Relaxed structures: amorphous Fe60B26Nb14

A learned potential made each cell by melting and quenching, and DFT then relaxed it at 0 K.

A cell of the glass, with its volume free (26 B, 60 Fe and 14 Nb atoms), relaxed in r2SCAN:
100
Lattice="10.3139 0 0 0 10.3139 0 0 0 10.3139" pbc="T T T"
B 3.174 1.08 0.011
Fe 4.525 5.022 0.066
Fe 2.299 9.505 0.164
B 10.085 3.825 0.318
Nb 2.335 6.727 0.37
Fe 7 4.071 0.895
Fe 3.39 2.983 0.994
Fe 7.33 0.195 1.105
Fe 0.233 8.053 1.17
B 6.06 8.685 1.158
Fe 4.535 10.221 1.19
Fe 8.877 5.534 1.27
B 0.687 10.208 1.412
Fe 6.373 6.52 1.522
B 7.604 2.062 1.659
B 5.124 3.634 1.711
Fe 9.799 1.586 1.775
Fe 2.218 1.173 1.938
B 0.33 6.251 2.008
Nb 1.295 4.053 2.056
Fe 9.102 9.484 2.203
Fe 4.136 5.395 2.435
Nb 4.254 7.931 2.414
Fe 2.094 8.996 2.399
Fe 8.565 3.495 2.688
Fe 5.783 1.762 2.809
B 7.698 5.377 2.906
Fe 8.445 7.264 2.889
Fe 2.044 6.581 3.03
Fe 3.803 3.214 3.432
Fe 6.205 4.138 3.386
Nb 6.641 9.171 3.372
Fe 3.674 0.276 3.616
Fe 8.251 0.93 3.618
Fe 10.011 5.189 3.8
Nb 0.519 0.052 3.863
B 2.169 1.911 3.872
Fe 0.161 7.691 3.903
Fe 10.31 2.568 4.024
Fe 6.228 6.52 3.967
B 2.995 5.113 4.074
B 8.89 9.072 4.267
B 4.803 5.045 4.51
B 4.518 8.955 4.487
Fe 2.397 8.639 4.678
Fe 7.85 2.784 4.948
Fe 1.757 3.65 4.91
Fe 5.78 0.625 5.067
Fe 8.023 5.182 5.107
Fe 4.014 6.96 5.14
Fe 3.77 1.933 5.36
Fe 1.632 6.122 5.406
Fe 8.131 7.562 5.531
Fe 5.685 3.363 5.678
B 9.905 6.353 5.712
Fe 1.785 0.931 5.76
Fe 5.866 8.416 5.838
Fe 3.586 4.618 6.019
Fe 8.037 9.878 6.025
Fe 10.019 4.229 6.151
Nb 0.307 8.556 6.449
B 7.132 1.478 6.495
Nb 9.657 1.589 6.451
Fe 3.754 9.62 6.471
Nb 6.046 5.905 6.587
B 2.647 7.544 6.597
B 6.072 10.122 6.93
B 3.994 2.983 7.054
B 3.289 1.356 7.262
Fe 1.884 3.195 7.251
B 4.436 7.59 7.359
Fe 5.356 1.615 7.517
Fe 1.018 6.092 7.729
Nb 8.784 6.199 7.828
Nb 7.551 3.388 7.899
B 8.644 8.605 7.87
Fe 3.299 5.887 8.021
B 9.63 10.054 8.006
Fe 6.538 8.211 8.08
Fe 5.094 4.172 8.248
Nb 1.544 0.385 8.282
Fe 2.617 8.302 8.438
Fe 10.149 3.596 8.5
Nb 7.519 0.422 8.623
B 5.139 6.414 8.596
B 9.732 1.396 8.753
Fe 4.341 10.246 8.846
Fe 3.448 2.512 8.99
Fe 0.248 8.214 9.068
Fe 6.811 5.726 9.422
Fe 1.973 4.287 9.558
B 8.628 4.502 9.724
Fe 0.097 5.823 9.964
Fe 4.76 7.828 9.964
B 6.042 9.584 10.013
Nb 5.678 1.964 10.25
Fe 8.59 2.394 10.197
Fe 9.687 10.222 10.208
Fe 1.045 2.012 10.254
Nb 8.012 8.053 10.287

A cell of the glass, with its volume free (26 B, 60 Fe and 14 Nb atoms), relaxed in r2SCAN:
100
Lattice="10.324 0 0 0 10.324 0 0 0 10.324" pbc="T T T"
Fe 0.51 4.713 0.23
Nb 3.094 5.345 0.337
B 1.204 6.841 0.423
Fe 6.805 3.128 0.527
Fe 3.956 9.606 0.53
B 8.981 3.101 0.619
Fe 8.357 5.138 0.671
Nb 1.224 9.662 0.806
Fe 5.261 1.25 0.877
Fe 0.202 1.855 0.884
Fe 5.653 5.203 1.109
Fe 7.23 7.203 1.132
Fe 7.869 0.883 1.195
Fe 4.086 3.168 1.495
Fe 8.869 9.134 1.635
Fe 4.7 7.516 1.675
Fe 2.396 7.667 2.113
Fe 9.885 6.969 2.163
Fe 3.03 0.964 2.254
Fe 1.774 3.052 2.317
Fe 1.46 5.505 2.285
Fe 9.772 4.31 2.476
B 7.387 5.062 2.561
B 3.754 9.255 2.617
B 0.494 8.706 2.712
Fe 10.272 0.657 2.881
B 5.012 1.628 2.863
Nb 8.042 2.68 2.925
Nb 6.193 9.498 2.858
B 7.867 7.802 3.032
Fe 5.708 3.729 3.074
Fe 6.086 6.553 3.328
B 8.085 0.436 3.437
Nb 3.667 5.409 3.404
Fe 1.965 9.604 3.629
B 0.039 2.675 3.699
B 0.102 5.6 3.917
Fe 3.726 2.788 4.1
Fe 8.683 6.427 4.275
Fe 1.229 7.233 4.288
Fe 4.036 0.344 4.385
Fe 6.207 1.438 4.476
Fe 1.431 4.208 4.466
Nb 9.414 9.062 4.455
Fe 6.947 4.857 4.725
Nb 4.022 8.059 4.668
Fe 9.216 4.1 4.925
Nb 1.614 1.492 4.967
B 7.375 10.12 4.984
Fe 6.954 7.902 5.072
B 5.533 3.31 5.179
Nb 9.014 1.466 5.368
B 5.754 9.66 5.398
B 7.253 2.977 5.493
Fe 5.103 6.03 5.893
Fe 2.664 5.547 6.037
Fe 1.993 9.454 6.033
B 2.6 3.387 6.054
B 9.073 7.509 6.054
Fe 0.104 5.933 6.185
B 1.823 7.32 6.241
Fe 4.22 2.176 6.415
Fe 0.531 3.352 6.655
Fe 7.698 6.123 6.724
Fe 4.116 10.108 6.758
B 3.951 4.141 6.863
Fe 6.028 4.127 7.017
Nb 6.481 1.259 7.097
Fe 0.174 0.515 7.243
Fe 8.393 3.558 7.195
Nb 8.145 9.29 7.154
Fe 0.423 8.371 7.299
Fe 5.735 8.361 7.287
Fe 3.432 7.677 7.421
Fe 2.25 1.709 7.733
B 5.974 6.329 7.808
B 9.229 7.149 7.765
Fe 2.14 4.126 8.304
Fe 4.136 5.603 8.283
Fe 1.43 6.377 8.367
Fe 9.515 5.213 8.464
Fe 2.233 9.763 8.62
B 6.937 2.991 8.675
B 4.325 9.002 8.807
Fe 4.433 0.723 8.888
Fe 0.236 2.91 8.94
Fe 7.534 7.266 8.942
Nb 8.623 1.393 9.114
Nb 4.643 3.174 9.09
Fe 6.813 5.055 9.164
B 0.771 0.897 9.289
B 6.324 1.532 9.446
B 8.429 3.697 9.397
B 1.008 8.15 9.372
Fe 9.601 9.41 9.441
Fe 5.238 7.252 9.619
Fe 2.94 7.736 9.872
Nb 6.583 9.554 9.876
Fe 9.634 7.127 10.028
Fe 2.52 1.805 10.265

A cell of the glass, with its volume free (26 B, 60 Fe and 14 Nb atoms), relaxed in r2SCAN:
100
Lattice="10.3317 0 0 0 10.3317 0 0 0 10.3317" pbc="T T T"
Fe 6.657 3.665 0.061
Fe 8.854 5.398 0.183
B 4.424 3.494 0.344
Fe 0.05 1.943 0.35
B 7.31 8.915 0.361
B 1.365 9.082 0.493
Nb 3.693 9.413 0.563
B 5.169 5.069 0.685
B 6.047 10.029 0.688
Nb 9.548 9.799 0.846
Nb 2.883 5.037 0.965
Fe 1.688 0.673 1.197
Fe 7.304 1.55 1.291
B 1.538 3.083 1.253
Fe 0.2 6.979 1.29
Fe 5.685 7.891 1.319
Fe 8.149 7.491 1.544
Fe 8.948 3.341 1.635
B 3.441 7.342 1.602
Fe 3.252 2.176 1.775
Fe 6.903 5.397 1.766
Fe 0.55 4.652 2.261
Fe 5.067 0.567 2.377
Fe 7.188 9.684 2.422
Nb 5.167 3.371 2.543
Fe 1.643 8.613 2.48
B 0.488 0.109 2.758
Fe 4.731 5.988 2.836
B 2.473 4.001 3.041
Fe 0.846 2.247 3.053
Fe 2.431 6.275 3.19
Fe 8.928 1.148 3.322
Nb 8.91 5.695 3.292
Fe 2.68 0.316 3.418
B 6.711 1.351 3.418
Fe 7.458 3.338 3.417
B 0.596 6.891 3.489
Fe 6.797 7.398 3.481
Nb 4.353 8.628 3.506
Nb 9.443 8.619 3.67
B 9.494 3.378 3.797
B 6.569 5.199 3.777
Fe 2.817 2.539 4.491
Fe 0.722 0.127 4.741
Fe 0.904 4.389 4.656
Fe 6.836 9.828 4.73
B 3.745 6.827 4.776
Fe 3.386 4.799 4.925
Fe 5.573 3.82 5.026
Nb 4.907 1.25 5.142
Nb 1.885 8.109 5.208
Fe 5.577 6.267 5.253
B 3.258 9.942 5.264
Fe 7.655 2.011 5.368
Fe 10.15 6.401 5.472
Fe 7.768 7.517 5.536
Fe 10.141 2.378 5.671
Fe 8.925 10.156 5.687
Nb 7.965 4.77 5.767
B 9.729 8.307 6.158
Fe 5.043 8.55 6.153
Fe 2.086 1.121 6.258
B 1.629 5.585 6.346
B 4.362 3.556 6.656
B 0.185 0.582 6.842
Fe 2.259 3.635 6.888
B 5.647 4.837 6.872
Fe 3.692 6.146 6.926
B 3.587 10.15 6.936
B 8.761 3.192 7.233
Fe 7.473 8.992 7.342
Fe 5.747 0.254 7.385
Fe 8.54 1.188 7.477
Nb 6.392 2.682 7.612
Fe 10.198 4.757 7.583
Fe 8.806 6.744 7.585
Fe 6.148 6.763 7.583
Fe 3.725 1.864 7.745
Nb 1.016 7.408 7.685
Fe 9.697 9.423 8.047
Fe 0.527 2.41 8.079
Fe 3.551 8.248 8.115
Fe 7.497 4.801 8.307
Fe 2.179 5.329 8.628
B 4.042 10.215 8.614
Fe 4.584 4.455 8.814
Nb 1.647 10.296 8.814
B 9.595 0.885 9.187
Fe 5.767 8.869 9.164
Fe 8.705 2.923 9.334
Fe 7.536 0.258 9.418
B 0.113 6.387 9.48
Fe 8.666 7.81 9.568
Fe 2.54 2.8 9.685
B 0.312 8.32 9.704
Fe 4.322 6.743 9.81
Fe 6.642 6.382 9.941
Nb 5.039 1.473 9.988
Fe 0.537 4.275 10.093
Fe 2.118 7.364 10.087

A cell of the glass, with its volume free (26 B, 60 Fe and 14 Nb atoms), relaxed in r2SCAN:
100
Lattice="10.3257 0 0 0 10.3257 0 0 0 10.3257" pbc="T T T"
Fe 6.496 1.712 0.045
Fe 4.242 7.949 0.027
Nb 2.404 4.14 0.265
Fe 7.367 3.781 0.598
Fe 1.936 7.029 0.584
B 8.534 7.895 0.714
Fe 6.629 8.387 0.655
B 0.436 5.329 0.753
B 0.875 2.227 0.86
Fe 6.161 5.769 0.97
B 6.736 0.045 1.265
Fe 4.646 0.105 1.3
Fe 3.861 5.86 1.515
Fe 2.844 1.866 1.565
Fe 4.966 2.976 1.704
Nb 8.72 1.987 1.795
Fe 10.137 6.953 1.834
B 5.264 7.524 1.781
Fe 9.115 4.649 2.019
Fe 0.911 9.037 1.989
B 1.668 5.6 2.116
Fe 0.836 3.596 2.227
B 2.557 10.322 2.346
Fe 3.401 8.374 2.375
Nb 8.586 9.502 2.442
Fe 0.625 0.977 2.608
Nb 7.856 6.742 2.795
Fe 6.288 1.254 2.946
Fe 2.944 3.924 2.991
Fe 6.79 4.145 2.983
B 4.821 4.661 2.955
B 1.498 7.308 3.055
Fe 5.991 9.075 3.108
Fe 5.407 6.559 3.519
Fe 4.119 0.282 3.673
Fe 2.985 6.098 3.813
B 9.251 1.06 3.858
Fe 0.381 5.602 3.943
Fe 2.259 1.799 4.05
Fe 10.065 3.01 4.069
B 8.669 4.723 4.063
Fe 1.833 9.474 4.14
B 10.145 9.955 4.093
Fe 10.037 7.952 4.273
Fe 4.587 2.562 4.492
Nb 7.639 2.492 4.817
B 1.696 7.34 4.896
Fe 8.029 10.034 4.905
Fe 4.588 4.935 5.01
Fe 7.232 7.826 5.002
B 8.891 6.287 5.087
Nb 4.082 8.229 5.095
Fe 7.017 5.312 5.185
Fe 1.642 3.905 5.316
Nb 5.778 0.397 5.78
Nb 0.099 1.076 5.899
Fe 3.048 0.253 5.973
Fe 9.469 4.334 6.024
B 2.412 2.221 6.228
B 3.545 3.608 6.207
Fe 0.31 6.505 6.407
Fe 5.464 6.717 6.49
Fe 9.108 8.55 6.499
Fe 1.486 8.684 6.464
B 7.534 3.95 6.644
Nb 2.81 5.973 6.633
B 8.707 2.63 6.859
B 6.754 2.392 6.963
B 0.866 4.617 7.128
Fe 6.58 8.689 7.086
Fe 4.297 1.91 7.203
Nb 5.405 4.313 7.399
Nb 8.068 6.127 7.463
Fe 4.076 8.443 7.683
Nb 8.072 0.648 7.781
Fe 1.877 1.042 7.964
Fe 0.121 2.811 8.016
B 3.599 0.085 8.112
Fe 2.511 3.599 8.068
B 10.092 7.505 8.155
Fe 0.095 9.725 8.198
B 5.957 2.075 8.449
Fe 7.788 3.419 8.625
Fe 1.908 7.771 8.628
Fe 0.699 5.63 8.906
Fe 8.182 8.339 8.878
Fe 5.992 6.962 8.951
Fe 3.658 5.96 9.08
Nb 5.628 9.97 9.142
B 6.889 5.145 9.345
Fe 3.97 1.861 9.602
B 1.787 2.07 9.71
B 8.557 1.972 9.793
Fe 5.096 4.01 9.842
Fe 0.043 0.921 9.963
Fe 10.313 8.344 10.146
Fe 9.901 3.626 10.193
Fe 8.667 5.981 10.19
Nb 2.379 9.896 10.219
Fe 8.36 10.183 10.297
